Relaxed structures from a DFT study of one Mo atom on free-standing graphene with a 21.8° tilt boundary of pentagons and heptagons

They can include metastable forms and reference structures, such as a clean host or a free molecule. Learned potentials proposed many of the starting structures, and made any amorphous part.

A slab (C96Mo), relaxed in r2SCAN+rVV10:
97
Lattice="13.051 0 0 0 19.346 0 0 0 14" pbc="T T F"
C 8.04 0 5.823
C 9.427 0 5.822
C 5.11 0.719 5.838
C 11.633 0.721 5.832
C 3.759 1.108 5.846
C 10.281 1.104 5.828
C 0.963 1.397 5.841
C 7.489 1.385 5.824
C 6.096 1.711 5.828
C 12.618 1.715 5.833
C 3.271 2.381 5.84
C 9.795 2.377 5.825
C 1.859 2.526 5.838
C 8.382 2.518 5.823
C 5.622 3.084 5.826
C 12.146 3.086 5.828
C 4.228 3.413 5.83
C 10.752 3.412 5.824
C 1.398 3.872 5.828
C 7.923 3.866 5.82
C 0.014 4.162 5.825
C 6.539 4.16 5.82
C 3.756 4.739 5.822
C 10.28 4.737 5.819
C 2.335 4.941 5.821
C 8.859 4.938 5.817
C 6.075 5.514 5.815
C 12.601 5.515 5.819
C 4.692 5.808 5.815
C 11.217 5.808 5.816
C 1.861 6.265 5.814
C 8.387 6.263 5.812
C 0.468 6.591 5.813
C 6.993 6.59 5.81
C 4.233 7.156 5.808
C 10.758 7.156 5.811
C 2.819 7.299 5.807
C 9.344 7.298 5.808
C 6.519 7.962 5.806
C 13.045 7.963 5.808
C 5.127 8.288 5.805
C 11.652 8.288 5.808
C 2.334 8.569 5.799
C 8.859 8.569 5.801
C 0.98 8.956 5.802
C 7.506 8.955 5.801
C 3.186 9.672 5.797
C 4.572 9.672 5.801
C 9.711 9.672 5.8
C 11.098 9.673 5.805
C 0.981 10.39 5.802
C 7.506 10.389 5.8
C 2.335 10.776 5.799
C 8.86 10.776 5.8
C 5.128 11.055 5.805
C 11.652 11.056 5.809
C 6.52 11.382 5.805
C 13.046 11.383 5.809
C 2.821 12.045 5.806
C 9.345 12.046 5.807
C 4.234 12.189 5.808
C 10.759 12.19 5.811
C 0.469 12.753 5.816
C 6.994 12.753 5.809
C 1.863 13.079 5.815
C 8.387 13.081 5.81
C 4.694 13.535 5.814
C 11.217 13.537 5.819
C 6.077 13.829 5.813
C 12.601 13.832 5.824
C 2.337 14.402 5.824
C 8.858 14.405 5.816
C 3.758 14.606 5.822
C 10.28 14.606 5.82
C 0.012 15.182 5.835
C 6.541 15.183 5.818
C 1.401 15.473 5.837
C 7.923 15.477 5.818
C 4.232 15.93 5.827
C 10.748 15.931 5.825
C 5.624 16.26 5.823
C 12.141 16.257 5.835
C 8.38 16.825 5.821
C 3.276 16.965 5.842
C 9.793 16.968 5.823
C 6.096 17.632 5.828
C 12.603 17.63 5.845
C 7.487 17.96 5.822
C 10.275 18.24 5.821
C 5.108 18.626 5.841
C 11.629 18.626 5.827
C 1.52 0.017 5.87
C 2.91 0.005 5.857
C 1.869 16.811 5.856
C 0.961 17.96 5.908
C 3.761 18.241 5.851
Mo 0.981 18.326 8.203

A slab (C96Mo, net moment 2 μB), relaxed in r2SCAN+rVV10:
97
Lattice="13.051 0 0 0 19.346 0 0 0 14" pbc="T T F"
C 6.54 4.159 5.849
C 3.757 4.738 5.837
C 2.339 4.941 5.838
C 8.861 4.936 5.849
C 6.077 5.514 5.827
C 12.603 5.516 5.838
C 4.694 5.808 5.821
C 11.221 5.807 5.834
C 1.865 6.264 5.817
C 8.389 6.261 5.819
C 0.47 6.591 5.816
C 6.995 6.589 5.812
C 4.235 7.155 5.804
C 10.761 7.153 5.809
C 2.821 7.298 5.798
C 9.347 7.296 5.801
C 6.521 7.962 5.795
C 13.046 7.963 5.798
C 5.129 8.288 5.795
C 11.655 8.287 5.798
C 2.334 8.569 5.78
C 8.861 8.567 5.779
C 0.983 8.954 5.783
C 7.508 8.953 5.78
C 3.187 9.673 5.776
C 4.574 9.673 5.785
C 9.713 9.672 5.774
C 11.099 9.672 5.786
C 0.982 10.39 5.781
C 7.508 10.389 5.778
C 2.336 10.776 5.778
C 8.861 10.776 5.774
C 5.128 11.056 5.792
C 11.653 11.055 5.793
C 6.522 11.382 5.79
C 13.048 11.381 5.794
C 2.821 12.046 5.794
C 9.346 12.046 5.79
C 4.235 12.188 5.799
C 10.76 12.189 5.799
C 0.47 12.753 5.807
C 6.995 12.754 5.803
C 1.864 13.08 5.81
C 8.389 13.081 5.805
C 4.694 13.536 5.815
C 11.219 13.536 5.818
C 6.078 13.83 5.818
C 12.604 13.828 5.824
C 2.337 14.404 5.832
C 8.861 14.407 5.828
C 3.758 14.605 5.832
C 10.284 14.606 5.836
C 0.018 15.18 5.849
C 6.54 15.183 5.837
C 7.924 15.477 5.845
C 5.106 0.72 5.887
C 3.758 1.104 5.889
C 0.967 1.389 5.903
C 7.486 1.379 5.902
C 6.093 1.71 5.881
C 12.642 1.725 5.943
C 3.274 2.378 5.873
C 9.791 2.381 5.946
C 1.864 2.524 5.876
C 8.381 2.517 5.903
C 5.622 3.083 5.863
C 12.155 3.085 5.907
C 4.229 3.412 5.856
C 10.753 3.412 5.906
C 1.402 3.868 5.861
C 7.923 3.866 5.864
C 0.019 4.162 5.866
C 10.283 4.734 5.86
C 1.401 15.475 5.853
C 4.23 15.931 5.852
C 10.754 15.931 5.871
C 5.622 16.259 5.854
C 12.152 16.257 5.88
C 1.862 16.822 5.874
C 8.382 16.825 5.875
C 3.274 16.965 5.872
C 9.795 16.961 5.898
C 6.092 17.633 5.873
C 12.633 17.619 5.918
C 0.97 17.956 5.898
C 7.489 17.962 5.886
C 3.758 18.238 5.889
C 10.277 18.236 5.949
C 5.108 18.622 5.886
C 1.521 19.341 5.905
C 2.905 19.343 5.897
C 8.031 19.343 5.918
C 11.643 0.717 6.036
C 10.271 1.104 6.01
C 11.639 18.615 5.982
C 9.426 19.342 5.965
Mo 11.24 0.221 8.226

A slab (C96Mo), relaxed in r2SCAN+rVV10:
97
Lattice="13.051 0 0 0 19.346 0 0 0 14" pbc="T T F"
C 2.317 8.552 5.721
C 8.842 8.552 5.722
C 0.963 8.938 5.728
C 7.489 8.938 5.727
C 3.168 9.655 5.713
C 4.555 9.655 5.737
C 9.694 9.656 5.716
C 11.08 9.655 5.74
C 0.964 10.374 5.726
C 7.489 10.375 5.727
C 2.315 10.759 5.719
C 8.842 10.761 5.722
C 3.739 4.723 5.847
C 2.318 4.924 5.843
C 8.842 4.921 5.842
C 6.059 5.498 5.822
C 12.585 5.5 5.828
C 4.675 5.791 5.814
C 11.2 5.792 5.818
C 1.845 6.247 5.798
C 8.37 6.247 5.796
C 0.451 6.575 5.792
C 6.976 6.574 5.789
C 4.216 7.139 5.775
C 10.741 7.139 5.777
C 2.802 7.281 5.761
C 9.327 7.281 5.761
C 6.503 7.946 5.757
C 13.029 7.947 5.76
C 5.109 8.272 5.757
C 11.634 8.272 5.759
C 5.11 11.04 5.755
C 11.636 11.041 5.759
C 6.502 11.366 5.756
C 13.027 11.366 5.758
C 2.802 12.03 5.757
C 9.328 12.032 5.762
C 4.216 12.173 5.771
C 10.742 12.175 5.778
C 0.451 12.737 5.79
C 6.976 12.739 5.788
C 1.845 13.064 5.793
C 8.37 13.067 5.798
C 4.675 13.52 5.809
C 11.202 13.521 5.822
C 6.058 13.815 5.819
C 12.584 13.812 5.829
C 2.32 14.387 5.837
C 8.842 14.392 5.849
C 3.738 14.59 5.841
C 7.47 1.366 5.939
C 6.073 1.695 5.928
C 3.255 2.363 5.927
C 1.843 2.506 5.92
C 8.363 2.503 5.922
C 5.603 3.069 5.895
C 12.133 3.071 5.92
C 4.211 3.397 5.89
C 10.735 3.397 5.91
C 1.382 3.853 5.881
C 7.905 3.851 5.874
C -0.001 4.148 5.873
C 6.521 4.145 5.862
C 10.264 4.722 5.853
C 10.264 14.594 5.863
C 0 15.165 5.876
C 6.521 15.168 5.862
C 1.383 15.46 5.877
C 7.904 15.462 5.881
C 4.21 15.916 5.883
C 10.734 15.916 5.93
C 5.603 16.244 5.893
C 12.136 16.242 5.934
C 1.845 16.804 5.913
C 8.362 16.811 5.938
C 3.255 16.95 5.919
C 6.074 17.618 5.929
C 0.948 17.938 5.95
C 7.467 17.948 5.948
C 5.089 0.706 5.955
C 11.62 0.712 6.046
C 3.739 1.09 5.962
C 10.258 1.092 6.016
C 0.951 1.372 5.951
C 12.614 1.709 5.97
C 9.776 2.367 5.951
C 9.772 16.946 5.986
C 12.623 17.602 5.986
C 3.739 18.224 5.958
C 5.087 18.608 5.953
C 1.502 19.333 5.965
C 2.886 19.33 5.971
C 8.012 19.331 5.975
C 9.407 19.331 6.029
C 10.252 18.222 6.067
C 11.624 18.61 6.093
Mo 11.245 19.115 8.287

A slab (C96Mo, net moment 3 μB), relaxed in r2SCAN+rVV10:
97
Lattice="13.051 0 0 0 19.346 0 0 0 14" pbc="T T F"
C 4.235 7.157 5.745
C 10.761 7.157 5.742
C 2.822 7.3 5.727
C 9.347 7.299 5.723
C 6.523 7.964 5.728
C 13.048 7.965 5.728
C 5.128 8.29 5.73
C 11.653 8.29 5.729
C 2.337 8.57 5.686
C 8.862 8.57 5.684
C 0.983 8.956 5.696
C 7.508 8.957 5.696
C 3.188 9.674 5.687
C 4.574 9.673 5.716
C 9.714 9.675 5.685
C 11.1 9.674 5.715
C 0.984 10.392 5.707
C 7.509 10.393 5.708
C 2.335 10.778 5.703
C 8.861 10.78 5.703
C 6.54 4.163 5.848
C 3.759 4.741 5.829
C 10.284 4.74 5.828
C 2.338 4.942 5.822
C 8.861 4.939 5.816
C 6.078 5.516 5.798
C 12.604 5.517 5.8
C 4.694 5.809 5.789
C 11.22 5.809 5.787
C 1.865 6.265 5.767
C 8.39 6.265 5.762
C 0.471 6.593 5.76
C 6.996 6.592 5.758
C 5.13 11.059 5.75
C 11.655 11.06 5.751
C 6.521 11.385 5.753
C 13.047 11.384 5.753
C 2.822 12.048 5.761
C 9.347 12.05 5.763
C 4.235 12.192 5.78
C 10.761 12.194 5.783
C 0.471 12.756 5.802
C 6.996 12.758 5.801
C 1.865 13.082 5.811
C 8.389 13.085 5.814
C 4.694 13.538 5.833
C 11.221 13.54 5.841
C 6.077 13.833 5.845
C 6.092 1.713 5.943
C 3.274 2.381 5.938
C 9.796 2.385 5.949
C 1.863 2.525 5.925
C 8.383 2.521 5.921
C 5.622 3.087 5.895
C 12.152 3.089 5.91
C 4.23 3.415 5.887
C 10.755 3.415 5.896
C 1.402 3.871 5.868
C 7.925 3.869 5.86
C 0.018 4.166 5.855
C 12.604 13.831 5.853
C 2.34 14.405 5.869
C 8.861 14.41 5.878
C 3.757 14.608 5.875
C 10.284 14.613 5.893
C 0.02 15.184 5.91
C 6.541 15.187 5.898
C 1.403 15.478 5.914
C 7.924 15.48 5.917
C 4.23 15.934 5.927
C 5.622 16.262 5.936
C 1.521 0.006 5.997
C 2.905 0.003 6.013
C 8.032 0.004 6.003
C 5.109 0.725 5.989
C 3.758 1.109 5.994
C 10.278 1.111 6.03
C 0.97 1.391 5.965
C 7.489 1.385 5.953
C 12.633 1.727 5.976
C 10.754 15.934 5.967
C 12.155 16.261 5.971
C 1.865 16.822 5.955
C 8.381 16.829 5.977
C 3.274 16.968 5.967
C 9.791 16.965 6.027
C 6.093 17.636 5.971
C 12.642 17.621 6.022
C 0.967 17.957 5.986
C 7.486 17.967 5.985
C 3.759 18.242 6.008
C 5.106 18.626 5.998
C 9.427 0.004 6.058
C 11.64 0.732 6.062
C 10.272 18.242 6.106
C 11.644 18.63 6.126
Mo 11.254 19.133 8.316

A slab (C96Mo, net moment 2 μB), relaxed in r2SCAN+rVV10:
97
Lattice="13.051 0 0 0 19.346 0 0 0 14" pbc="T T F"
C 2.837 7.297 5.741
C 9.362 7.295 5.745
C 0.011 7.961 5.741
C 6.536 7.961 5.739
C 5.145 8.287 5.738
C 11.67 8.286 5.742
C 2.35 8.568 5.696
C 8.876 8.566 5.698
C 0.999 8.954 5.704
C 7.524 8.952 5.704
C 3.203 9.672 5.69
C 4.589 9.672 5.717
C 9.729 9.671 5.691
C 11.115 9.672 5.72
C 0.998 10.389 5.707
C 7.523 10.389 5.705
C 2.352 10.776 5.699
C 8.877 10.776 5.699
C 5.143 11.055 5.742
C 11.668 11.055 5.744
C 0.012 11.381 5.745
C 6.538 11.381 5.742
C 2.837 12.046 5.748
C 9.362 12.046 5.747
C 3.772 4.737 5.842
C 2.355 4.94 5.838
C 8.876 4.935 5.848
C 6.093 5.513 5.815
C 12.619 5.514 5.826
C 4.709 5.807 5.803
C 11.236 5.806 5.816
C 1.88 6.263 5.784
C 8.405 6.26 5.788
C 0.486 6.59 5.78
C 7.011 6.588 5.777
C 4.25 7.154 5.758
C 10.777 7.152 5.765
C 4.25 12.188 5.765
C 10.776 12.188 5.766
C 0.486 12.752 5.785
C 7.011 12.753 5.781
C 1.88 13.08 5.792
C 8.405 13.081 5.789
C 4.709 13.536 5.812
C 11.235 13.536 5.816
C 6.093 13.83 5.822
C 12.619 13.828 5.828
C 2.353 14.403 5.848
C 8.876 14.406 5.845
C 6.108 1.709 5.949
C 3.289 2.377 5.939
C 1.88 2.524 5.93
C 5.637 3.083 5.906
C 12.17 3.085 5.946
C 4.245 3.411 5.895
C 10.769 3.411 5.94
C 1.418 3.867 5.885
C 7.939 3.865 5.887
C 0.035 4.162 5.882
C 6.556 4.159 5.866
C 10.299 4.733 5.864
C 3.774 14.605 5.854
C 10.299 14.605 5.858
C 0.034 15.179 5.882
C 6.555 15.182 5.87
C 1.417 15.474 5.892
C 7.94 15.476 5.884
C 4.245 15.93 5.906
C 10.769 15.93 5.923
C 5.637 16.258 5.911
C 12.168 16.256 5.934
C 1.877 16.82 5.94
C 8.398 16.824 5.939
C 6.107 17.632 5.95
C 5.122 0.72 5.981
C 3.774 1.104 5.987
C 0.983 1.389 5.971
C 7.502 1.379 5.967
C 12.657 1.725 6.005
C 9.806 2.381 6.002
C 8.396 2.517 5.952
C 3.289 16.964 5.95
C 9.81 16.96 5.97
C 12.648 17.618 5.991
C 0.985 17.955 5.973
C 7.504 17.961 5.959
C 3.773 18.237 5.993
C 10.293 18.235 6.04
C 5.124 18.621 5.984
C 1.536 19.34 5.991
C 2.921 19.343 6.003
C 8.047 19.343 5.997
C 11.659 0.718 6.117
C 10.287 1.105 6.091
C 11.655 18.615 6.069
C 9.441 19.342 6.055
Mo 11.273 0.222 8.31

A slab (C96Mo), relaxed in r2SCAN+rVV10:
97
Lattice="13.051 0 0 0 19.346 0 0 0 14" pbc="T T F"
C 2.34 8.597 5.493
C 0.981 8.979 5.525
C 2.835 7.334 5.636
C 13.042 7.997 5.648
C 8.838 8.577 5.638
C 3.182 9.708 5.555
C 9.679 9.689 5.609
C 0.97 10.41 5.611
C 2.322 10.81 5.637
C 11.639 8.309 5.699
C 7.485 8.963 5.694
C 4.559 9.698 5.716
C 11.068 9.687 5.667
C 7.468 10.407 5.721
C 8.819 10.795 5.673
C 1.879 6.317 5.768
C 0.476 6.64 5.761
C 4.245 7.17 5.755
C 10.748 7.171 5.789
C 9.333 7.308 5.764
C 6.515 7.966 5.788
C 5.124 8.305 5.756
C 11.619 11.06 5.781
C 13.02 11.371 5.806
C 9.294 12.06 5.848
C 4.718 5.819 5.914
C 8.391 6.265 5.912
C 7 6.589 5.889
C 5.096 11.081 5.893
C 6.485 11.399 5.894
C 2.794 12.056 5.933
C 10.712 12.187 5.905
C 3.788 4.761 6.032
C 2.37 5.019 5.986
C 6.099 5.506 5.997
C 12.608 5.585 5.957
C 11.213 5.833 5.955
C 4.201 12.21 6.041
C 8.331 13.085 6.046
C 10.283 4.756 6.149
C 8.868 4.945 6.11
C 0.437 12.712 6.069
C 6.942 12.77 6.057
C 1.433 4.007 6.224
C 6.574 4.146 6.187
C 0.037 4.28 6.21
C 1.83 13.055 6.168
C 11.16 13.504 6.176
C 5.657 3.074 6.325
C 4.269 3.436 6.257
C 7.962 3.854 6.275
C 4.648 13.551 6.302
C 12.555 13.74 6.302
C 6.031 13.843 6.289
C 8.789 14.393 6.289
C 10.759 3.458 6.445
C 10.2 14.556 6.378
C 3.304 2.442 6.481
C 8.433 2.507 6.537
C 1.918 2.722 6.502
C 12.165 3.256 6.507
C 2.293 14.338 6.541
C 6.484 15.197 6.49
C 7.875 15.478 6.494
C 6.115 1.686 6.555
C 3.71 14.596 6.575
C 5.086 0.722 6.73
C 3.738 1.151 6.722
C 7.535 1.37 6.664
C 9.854 2.366 6.682
C 13.012 15.005 6.725
C 5.567 16.266 6.731
C 1.021 1.706 6.833
C 10.651 15.809 6.803
C 4.161 15.931 6.837
C 8.351 16.812 6.755
C 6.049 17.647 6.831
C 7.474 17.967 6.829
C 12.66 1.992 6.884
C 1.344 15.327 6.881
C 5.032 18.628 6.935
C 8.112 19.344 6.918
C 2.842 0.098 7.038
C 12.034 15.959 7.032
C 9.752 16.904 7.012
C 10.373 1.121 7.111
C 3.654 18.259 7.143
C 1.493 0.409 7.165
C 3.19 16.937 7.168
C 9.508 19.33 7.233
C 11.775 1 7.318
C 1.774 16.621 7.346
C 10.261 18.128 7.48
C 12.463 17.098 7.685
C 0.767 17.452 7.893
C 11.572 18.14 7.979
Mo 0.059 0.03 8.507

A slab (C96Mo, net moment 2 μB), relaxed in r2SCAN+rVV10:
97
Lattice="13.051 0 0 0 19.346 0 0 0 14" pbc="T T F"
Mo 11.256 19.132 5.756
C 11.645 18.625 7.948
C 9.428 0 8.017
C 11.641 0.727 7.998
C 10.279 1.107 8.031
C 9.792 16.962 8.044
C 12.643 17.617 8.043
C 10.273 18.238 7.975
C 1.523 0.002 8.072
C 2.907 -0.001 8.072
C 8.033 0 8.064
C 5.11 0.721 8.086
C 3.76 1.105 8.08
C 0.972 1.387 8.082
C 7.49 1.381 8.096
C 6.094 1.71 8.106
C 12.634 1.724 8.064
C 3.276 2.378 8.104
C 9.796 2.382 8.085
C 1.864 2.521 8.106
C 8.384 2.518 8.109
C 5.624 3.084 8.128
C 12.154 3.086 8.106
C 4.231 3.412 8.13
C 10.756 3.412 8.115
C 1.403 3.868 8.133
C 7.926 3.866 8.143
C 0.02 4.163 8.139
C 8.863 14.407 8.149
C 10.285 14.609 8.138
C 0.021 15.181 8.129
C 6.542 15.184 8.145
C 1.404 15.475 8.132
C 7.925 15.477 8.13
C 4.231 15.931 8.132
C 10.755 15.931 8.087
C 5.623 16.259 8.126
C 12.156 16.257 8.084
C 1.866 16.819 8.109
C 8.382 16.826 8.087
C 3.275 16.965 8.108
C 6.094 17.633 8.101
C 0.969 17.954 8.08
C 7.488 17.963 8.084
C 3.76 18.239 8.083
C 5.108 18.623 8.087
C 6.542 4.16 8.151
C 3.76 4.738 8.158
C 10.285 4.737 8.155
C 2.339 4.939 8.159
C 8.863 4.936 8.164
C 6.079 5.513 8.176
C 12.605 5.515 8.17
C 4.695 5.806 8.18
C 11.221 5.807 8.178
C 1.866 6.263 8.189
C 8.391 6.262 8.194
C 0.472 6.59 8.193
C 6.997 6.589 8.197
C 4.237 7.154 8.204
C 10.762 7.154 8.204
C 2.823 7.296 8.213
C 9.348 7.296 8.215
C 6.524 7.961 8.217
C 13.049 7.962 8.214
C 5.129 8.287 8.216
C 11.655 8.287 8.214
C 2.338 8.567 8.239
C 8.863 8.567 8.241
C 0.984 8.953 8.234
C 7.509 8.953 8.236
C 3.189 9.67 8.244
C 4.576 9.67 8.228
C 9.715 9.671 8.243
C 11.101 9.67 8.226
C 0.985 10.388 8.234
C 7.51 10.389 8.235
C 2.336 10.774 8.239
C 8.862 10.776 8.238
C 5.131 11.055 8.216
C 11.656 11.056 8.212
C 6.522 11.381 8.215
C 13.048 11.38 8.212
C 2.823 12.044 8.214
C 9.348 12.046 8.209
C 4.236 12.188 8.205
C 10.763 12.19 8.198
C 0.472 12.752 8.19
C 6.997 12.754 8.193
C 1.866 13.079 8.189
C 8.39 13.082 8.186
C 4.696 13.535 8.18
C 11.223 13.536 8.168
C 6.079 13.829 8.173
C 12.605 13.827 8.162
C 2.341 14.402 8.16
C 3.758 14.605 8.159

A slab (C96Mo, net moment 2 μB), relaxed in r2SCAN+rVV10:
97
Lattice="13.051 0 0 0 19.346 0 0 0 14" pbc="T T F"
C 2.337 8.571 5.736
C 8.863 8.571 5.735
C 0.984 8.957 5.742
C 7.509 8.957 5.741
C 3.189 9.674 5.731
C 9.715 9.675 5.731
C 0.985 10.393 5.743
C 7.51 10.394 5.742
C 2.336 10.778 5.737
C 8.862 10.78 5.738
C 3.76 4.742 5.842
C 10.285 4.741 5.846
C 2.339 4.943 5.839
C 8.862 4.94 5.836
C 6.079 5.517 5.819
C 12.605 5.519 5.825
C 4.695 5.811 5.813
C 11.221 5.811 5.817
C 1.866 6.267 5.8
C 8.391 6.266 5.797
C 0.472 6.594 5.795
C 6.997 6.593 5.791
C 4.237 7.158 5.781
C 10.762 7.158 5.782
C 2.823 7.301 5.769
C 9.348 7.3 5.768
C 6.524 7.965 5.766
C 13.049 7.966 5.769
C 5.129 8.291 5.766
C 11.655 8.291 5.768
C 4.575 9.674 5.75
C 11.101 9.675 5.752
C 5.131 11.059 5.767
C 11.656 11.06 5.77
C 6.522 11.385 5.768
C 13.048 11.385 5.77
C 2.823 12.049 5.77
C 9.348 12.051 5.774
C 4.236 12.192 5.782
C 10.763 12.194 5.788
C 0.472 12.756 5.799
C 6.997 12.759 5.796
C 1.866 13.083 5.802
C 8.39 13.086 5.805
C 4.696 13.539 5.814
C 11.222 13.54 5.827
C 6.079 13.834 5.823
C 12.605 13.832 5.834
C 2.341 14.407 5.84
C 3.758 14.609 5.842
C 1.522 0.006 5.949
C 5.11 0.725 5.938
C 3.76 1.109 5.944
C 0.971 1.392 5.936
C 7.49 1.385 5.923
C 6.094 1.714 5.912
C 3.275 2.382 5.912
C 9.796 2.386 5.933
C 1.864 2.526 5.907
C 8.384 2.522 5.907
C 5.624 3.088 5.883
C 12.154 3.09 5.906
C 4.231 3.416 5.879
C 10.756 3.416 5.896
C 1.403 3.872 5.872
C 7.926 3.87 5.864
C 0.02 4.167 5.865
C 6.542 4.164 5.854
C 8.862 14.412 5.851
C 10.285 14.613 5.864
C 0.021 15.185 5.876
C 6.542 15.188 5.86
C 1.404 15.479 5.875
C 7.925 15.481 5.878
C 4.231 15.936 5.879
C 10.755 15.935 5.924
C 5.623 16.264 5.887
C 12.156 16.262 5.928
C 1.866 16.823 5.906
C 8.382 16.83 5.929
C 3.275 16.969 5.909
C 6.094 17.637 5.918
C 0.969 17.958 5.939
C 7.488 17.968 5.936
C 3.76 18.243 5.942
C 5.108 18.627 5.937
C 2.907 0.004 5.954
C 8.033 0.004 5.959
C 9.428 0.005 6.01
C 11.641 0.732 6.025
C 10.279 1.112 5.995
C 12.634 1.728 5.954
C 9.792 16.966 5.976
C 12.643 17.621 5.975
C 10.273 18.242 6.051
C 11.645 18.63 6.077
Mo 11.248 19.123 8.269
